Relaxed structures from a DFT study of SiH3SiH2 adsorbed on Ru(0001) precovered with 5.9 O per nm²

They can include metastable forms and reference structures, such as a clean host or a free molecule. Learned potentials proposed many of the starting structures, and made any amorphous part.

A slab (H5O6Ru64Si2), relaxed in rev-vdW-DF2 with the first 32 atoms held:
77
Lattice="10.8425 0 0 -5.4212 9.3898 0 0 0 22.5" pbc="T T F"
Ru 0 1.565 6
Ru 2.711 1.565 6
Ru 5.421 1.565 6
Ru 8.132 1.565 6
Ru -1.355 3.912 6
Ru 1.355 3.912 6
Ru 4.066 3.912 6
Ru 6.777 3.912 6
Ru -2.711 6.26 6
Ru 0 6.26 6
Ru 2.711 6.26 6
Ru 5.421 6.26 6
Ru -4.066 8.607 6
Ru -1.355 8.607 6
Ru 1.355 8.607 6
Ru 4.066 8.607 6
Ru 1.355 0.783 8.138
Ru 4.066 0.783 8.138
Ru 6.777 0.783 8.138
Ru 9.487 0.783 8.138
Ru 0 3.13 8.138
Ru 2.711 3.13 8.138
Ru 5.421 3.13 8.138
Ru 8.132 3.13 8.138
Ru -1.355 5.477 8.138
Ru 1.355 5.477 8.138
Ru 4.066 5.477 8.138
Ru 6.777 5.477 8.138
Ru -2.711 7.825 8.138
Ru 0 7.825 8.138
Ru 2.711 7.825 8.138
Ru 5.421 7.825 8.138
Ru 2.709 1.575 10.249
Ru -1.339 3.923 10.223
Ru -4.052 8.602 10.243
Ru -0.005 1.574 10.304
Ru 5.424 1.57 10.255
Ru 8.135 1.571 10.257
Ru 1.361 3.904 10.269
Ru 4.056 3.911 10.269
Ru 6.791 3.911 10.283
Ru 0.002 6.23 10.289
Ru -2.7 6.262 10.251
Ru 2.71 6.27 10.257
Ru 5.42 6.271 10.3
Ru -1.37 8.598 10.274
Ru 1.379 8.596 10.262
Ru 4.044 8.605 10.255
Ru 1.372 0.801 12.341
Ru 4.032 0.795 12.369
Ru 6.759 0.789 12.398
Ru 9.466 0.796 12.371
Ru -0.014 3.078 12.427
Ru 2.725 3.073 12.369
Ru 8.161 3.093 12.417
Ru 5.379 3.18 12.389
Ru -1.358 5.481 12.426
Ru 1.37 5.49 12.424
Ru 4.144 5.469 12.388
Ru 6.706 5.475 12.389
Ru -2.705 7.818 12.408
Ru 0.002 7.782 12.371
Ru 2.7 7.832 12.431
Ru 5.416 7.85 12.421
O 1.423 3.842 13.618
O -2.796 6.225 13.636
O 2.803 6.221 13.636
O -4.036 8.69 13.631
O -1.327 3.907 13.671
O 4.045 8.689 13.653
H -0.059 7.486 14.032
H 3.887 0.791 14.084
H 5.239 3.197 14.107
Si 6.808 2.383 14.171
Si 0.002 9.314 14.165
H 6.921 2.453 15.659
H -0.009 9.258 15.655

A slab (H5O6Ru64Si2), relaxed in rev-vdW-DF2 with the first 32 atoms held:
77
Lattice="10.8425 0 0 -5.4212 9.3898 0 0 0 22.5" pbc="T T F"
Ru 0 1.565 6
Ru 2.711 1.565 6
Ru 5.421 1.565 6
Ru 8.132 1.565 6
Ru -1.355 3.912 6
Ru 1.355 3.912 6
Ru 4.066 3.912 6
Ru 6.777 3.912 6
Ru -2.711 6.26 6
Ru 0 6.26 6
Ru 2.711 6.26 6
Ru 5.421 6.26 6
Ru -4.066 8.607 6
Ru -1.355 8.607 6
Ru 1.355 8.607 6
Ru 4.066 8.607 6
Ru 1.355 0.783 8.138
Ru 4.066 0.783 8.138
Ru 6.777 0.783 8.138
Ru 9.487 0.783 8.138
Ru 0 3.13 8.138
Ru 2.711 3.13 8.138
Ru 5.421 3.13 8.138
Ru 8.132 3.13 8.138
Ru -1.355 5.477 8.138
Ru 1.355 5.477 8.138
Ru 4.066 5.477 8.138
Ru 6.777 5.477 8.138
Ru -2.711 7.825 8.138
Ru 0 7.825 8.138
Ru 2.711 7.825 8.138
Ru 5.421 7.825 8.138
Ru -1.339 3.928 10.23
Ru -2.705 6.263 10.244
Ru -0.012 1.575 10.285
Ru 2.709 1.565 10.252
Ru 5.419 1.562 10.263
Ru 8.146 1.559 10.279
Ru 1.354 3.907 10.283
Ru 4.055 3.911 10.26
Ru 6.787 3.915 10.278
Ru -0.002 6.23 10.282
Ru 5.42 6.248 10.27
Ru 2.705 6.273 10.261
Ru -4.051 8.607 10.27
Ru -1.372 8.607 10.258
Ru 1.378 8.603 10.258
Ru 4.036 8.617 10.257
Ru 1.407 0.731 12.365
Ru 3.993 0.766 12.394
Ru 6.765 0.786 12.417
Ru 9.466 0.751 12.437
Ru 2.74 3.101 12.363
Ru 8.138 3.115 12.432
Ru 5.388 3.177 12.383
Ru 4.136 5.448 12.373
Ru -1.352 5.466 12.428
Ru 1.352 5.481 12.424
Ru 6.689 5.495 12.375
Ru 0 7.779 12.351
Ru 2.696 7.842 12.435
Ru 5.439 7.81 12.352
Ru -2.757 7.87 12.363
Ru -0.016 3.149 12.48
O 0.077 1.476 13.61
O 1.469 3.885 13.639
O 2.78 6.229 13.605
O -2.815 6.327 13.592
O 4.127 8.551 13.645
O -1.393 3.945 13.71
H -0.097 7.498 14.021
H 3.838 0.759 14.099
H 5.225 3.198 14.099
Si 6.796 2.382 14.178
Si -0.003 9.297 14.163
H 6.896 2.457 15.666
H -0.021 9.244 15.653

A slab (H5O6Ru64Si2), relaxed in rev-vdW-DF2 with the first 32 atoms held:
77
Lattice="10.8425 0 0 -5.4212 9.3898 0 0 0 22.5" pbc="T T F"
Ru 0 1.565 6
Ru 2.711 1.565 6
Ru 5.421 1.565 6
Ru 8.132 1.565 6
Ru -1.355 3.912 6
Ru 1.355 3.912 6
Ru 4.066 3.912 6
Ru 6.777 3.912 6
Ru -2.711 6.26 6
Ru 0 6.26 6
Ru 2.711 6.26 6
Ru 5.421 6.26 6
Ru -4.066 8.607 6
Ru -1.355 8.607 6
Ru 1.355 8.607 6
Ru 4.066 8.607 6
Ru 1.355 0.783 8.138
Ru 4.066 0.783 8.138
Ru 6.777 0.783 8.138
Ru 9.487 0.783 8.138
Ru 0 3.13 8.138
Ru 2.711 3.13 8.138
Ru 5.421 3.13 8.138
Ru 8.132 3.13 8.138
Ru -1.355 5.477 8.138
Ru 1.355 5.477 8.138
Ru 4.066 5.477 8.138
Ru 6.777 5.477 8.138
Ru -2.711 7.825 8.138
Ru 0 7.825 8.138
Ru 2.711 7.825 8.138
Ru 5.421 7.825 8.138
Ru 8.14 1.546 10.237
Ru -1.329 3.923 10.245
Ru 1.375 8.613 10.245
Ru 0 1.567 10.262
Ru 2.696 1.57 10.276
Ru 5.429 1.556 10.264
Ru 1.352 3.915 10.266
Ru 4.048 3.92 10.275
Ru 6.773 3.918 10.263
Ru 0.006 6.236 10.262
Ru 5.431 6.249 10.255
Ru -2.708 6.256 10.256
Ru 2.707 6.262 10.262
Ru -4.055 8.601 10.252
Ru -1.369 8.609 10.274
Ru 4.059 8.608 10.318
Ru 8.139 3.128 12.284
Ru -0.006 7.791 12.337
Ru 1.373 0.736 12.399
Ru 9.415 0.735 12.397
Ru 4.024 0.806 12.383
Ru 6.812 0.773 12.444
Ru 2.74 3.105 12.383
Ru 5.375 3.141 12.376
Ru -0.032 3.18 12.427
Ru -1.331 5.448 12.361
Ru 6.77 5.431 12.441
Ru 1.298 5.456 12.423
Ru 4.109 5.473 12.398
Ru -2.697 7.843 12.42
Ru 2.718 7.903 12.393
Ru 5.409 7.822 12.466
O -0.088 1.538 13.579
O -2.612 6.205 13.623
O 2.685 6.338 13.577
O 1.436 3.853 13.653
O 5.418 6.211 13.693
O -4.038 8.62 13.691
H -0.072 7.578 14.034
H 3.908 0.786 14.102
H 5.319 3.178 14.098
Si 6.942 2.469 14.157
Si 0.026 9.328 14.172
H 6.954 2.449 15.652
H 0.029 9.29 15.662

A slab (H5O6Ru64Si2), relaxed in rev-vdW-DF2 with the first 32 atoms held:
77
Lattice="10.8425 0 0 -5.4212 9.3898 0 0 0 22.5" pbc="T T F"
Ru 0 1.565 6
Ru 2.711 1.565 6
Ru 5.421 1.565 6
Ru 8.132 1.565 6
Ru -1.355 3.912 6
Ru 1.355 3.912 6
Ru 4.066 3.912 6
Ru 6.777 3.912 6
Ru -2.711 6.26 6
Ru 0 6.26 6
Ru 2.711 6.26 6
Ru 5.421 6.26 6
Ru -4.066 8.607 6
Ru -1.355 8.607 6
Ru 1.355 8.607 6
Ru 4.066 8.607 6
Ru 1.355 0.783 8.138
Ru 4.066 0.783 8.138
Ru 6.777 0.783 8.138
Ru 9.487 0.783 8.138
Ru 0 3.13 8.138
Ru 2.711 3.13 8.138
Ru 5.421 3.13 8.138
Ru 8.132 3.13 8.138
Ru -1.355 5.477 8.138
Ru 1.355 5.477 8.138
Ru 4.066 5.477 8.138
Ru 6.777 5.477 8.138
Ru -2.711 7.825 8.138
Ru 0 7.825 8.138
Ru 2.711 7.825 8.138
Ru 5.421 7.825 8.138
Ru -1.336 3.928 10.214
Ru 2.713 6.265 10.248
Ru -0.001 1.563 10.269
Ru 2.702 1.567 10.258
Ru 5.427 1.566 10.262
Ru 8.149 1.565 10.286
Ru 1.352 3.91 10.299
Ru 4.062 3.915 10.259
Ru 6.785 3.908 10.276
Ru -0.009 6.231 10.261
Ru -2.699 6.253 10.251
Ru 5.415 6.256 10.302
Ru -4.054 8.611 10.252
Ru -1.374 8.603 10.266
Ru 1.379 8.597 10.261
Ru 4.047 8.612 10.262
Ru 2.705 3.097 12.308
Ru 1.397 0.794 12.419
Ru 4.028 0.788 12.374
Ru 6.765 0.783 12.412
Ru 8.135 3.115 12.426
Ru 0.031 3.16 12.427
Ru 5.389 3.174 12.392
Ru 1.319 5.444 12.364
Ru 4.127 5.428 12.378
Ru -1.324 5.465 12.423
Ru 6.699 5.465 12.383
Ru -2.715 7.825 12.396
Ru -0.009 7.784 12.352
Ru 2.713 7.842 12.425
Ru 5.401 7.815 12.447
Ru 9.448 0.745 12.454
O 0.034 1.587 13.632
O 2.71 6.141 13.575
O -2.773 6.22 13.601
O -1.315 3.925 13.67
O -4.017 8.606 13.654
O 4.03 8.573 13.718
H -0.064 7.483 14.015
H 3.889 0.782 14.089
H 5.24 3.19 14.11
Si 6.814 2.379 14.181
Si 0.002 9.296 14.164
H 6.912 2.441 15.67
H -0.01 9.234 15.653

A slab (H5O6Ru64Si2), relaxed in rev-vdW-DF2 with the first 32 atoms held:
77
Lattice="10.8425 0 0 -5.4212 9.3898 0 0 0 22.5" pbc="T T F"
Ru 0 1.565 6
Ru 2.711 1.565 6
Ru 5.421 1.565 6
Ru 8.132 1.565 6
Ru -1.355 3.912 6
Ru 1.355 3.912 6
Ru 4.066 3.912 6
Ru 6.777 3.912 6
Ru -2.711 6.26 6
Ru 0 6.26 6
Ru 2.711 6.26 6
Ru 5.421 6.26 6
Ru -4.066 8.607 6
Ru -1.355 8.607 6
Ru 1.355 8.607 6
Ru 4.066 8.607 6
Ru 1.355 0.783 8.138
Ru 4.066 0.783 8.138
Ru 6.777 0.783 8.138
Ru 9.487 0.783 8.138
Ru 0 3.13 8.138
Ru 2.711 3.13 8.138
Ru 5.421 3.13 8.138
Ru 8.132 3.13 8.138
Ru -1.355 5.477 8.138
Ru 1.355 5.477 8.138
Ru 4.066 5.477 8.138
Ru 6.777 5.477 8.138
Ru -2.711 7.825 8.138
Ru 0 7.825 8.138
Ru 2.711 7.825 8.138
Ru 5.421 7.825 8.138
Ru 0.017 1.568 10.222
Ru 5.425 1.57 10.247
Ru 0.011 6.27 10.236
Ru 5.423 6.26 10.247
Ru -4.074 8.61 10.241
Ru 2.697 1.571 10.281
Ru 8.144 1.568 10.279
Ru -1.346 3.898 10.299
Ru 1.356 3.923 10.26
Ru 4.074 3.904 10.286
Ru 6.778 3.901 10.252
Ru -2.722 6.247 10.297
Ru 2.693 6.235 10.275
Ru -1.339 8.599 10.266
Ru 1.334 8.601 10.251
Ru 4.096 8.617 10.293
Ru -2.707 7.826 12.345
Ru 2.711 7.8 12.349
Ru 1.353 0.749 12.423
Ru 6.752 0.726 12.4
Ru 4.043 0.799 12.39
Ru 9.465 0.797 12.435
Ru -0.027 3.089 12.43
Ru 2.791 3.124 12.379
Ru 5.367 3.094 12.385
Ru 8.167 3.128 12.388
Ru -1.391 5.477 12.365
Ru 1.371 5.484 12.425
Ru 4.033 5.474 12.353
Ru 6.804 5.455 12.436
Ru -0.035 7.801 12.354
Ru 5.419 7.787 12.426
O 6.799 3.818 13.611
O 1.46 3.874 13.613
O 5.341 6.195 13.642
O -0.096 6.272 13.635
O 0 1.551 13.686
O -3.987 8.538 13.655
H 3.694 0.854 14.056
H 2.622 7.635 14.072
Si 2.707 9.372 14.176
Si 5.407 0.728 14.423
H 5.498 1.918 15.328
H -0.1 8.919 15.325
H 8.255 0.054 15.661
